Relaxed point defects in Hf3Si2 (P4/mbm)

Each is one defect in a periodic cell, named by the atoms that it adds and removes. Nearby atoms may have rearranged, and its site needn't be the most stable one. Unless it was free, the lattice is the bulk crystal's, which may come from another functional.

Cd in place of one Si atom (CdHf36Si23), relaxed in r2SCAN:
60
Lattice="7.0014 7.0014 0 -7.0014 7.0014 0 0 0 10.9753" pbc="T T T"
Si 0.866 2.638 0
Hf -3.499 3.52 0
Si -0.862 4.367 0
Si -4.373 6.129 0
Cd 2.62 6.121 0
Hf -6.982 7.003 0
Hf -0.069 7.02 0
Si -2.647 7.855 0
Si 4.412 7.913 0
Si 0.87 9.631 0
Hf -3.482 10.433 0
Si -0.872 11.372 0
Hf -1.212 2.289 1.84
Hf -2.291 5.781 1.828
Hf -4.721 8.211 1.828
Hf -1.211 9.291 1.832
Hf 1.213 11.715 1.831
Hf 1.155 4.655 1.881
Hf 4.794 5.789 1.872
Hf 2.288 8.294 1.872
Si 2.636 6.137 3.614
Si -2.635 7.867 3.65
Si 0.866 2.623 3.68
Hf -3.502 3.505 3.677
Si -0.877 4.366 3.68
Si -4.366 6.136 3.658
Hf -6.997 7 3.677
Hf -0.005 7.001 3.656
Si 4.369 7.87 3.666
Si 0.861 9.643 3.681
Hf -3.501 10.497 3.656
Si -0.859 11.363 3.681
Hf -1.214 2.286 5.488
Hf 1.226 4.727 5.488
Hf -2.293 5.803 5.488
Hf 4.702 5.789 5.488
Hf -4.699 8.209 5.488
Hf 2.288 8.203 5.488
Hf -1.229 9.273 5.488
Hf 1.222 11.724 5.488
Si 0.866 2.623 7.295
Hf -3.502 3.505 7.299
Si -0.877 4.366 7.295
Si -4.366 6.136 7.317
Hf -6.997 7 7.299
Hf -0.005 7.001 7.319
Si -2.635 7.867 7.325
Si 4.369 7.87 7.309
Si 0.861 9.643 7.295
Hf -3.501 10.497 7.319
Si -0.859 11.363 7.295
Si 2.636 6.137 7.361
Hf -1.212 2.289 9.135
Hf 1.155 4.655 9.095
Hf -2.291 5.781 9.147
Hf 4.794 5.789 9.103
Hf -4.721 8.211 9.147
Hf 2.288 8.294 9.103
Hf -1.211 9.291 9.143
Hf 1.213 11.715 9.144
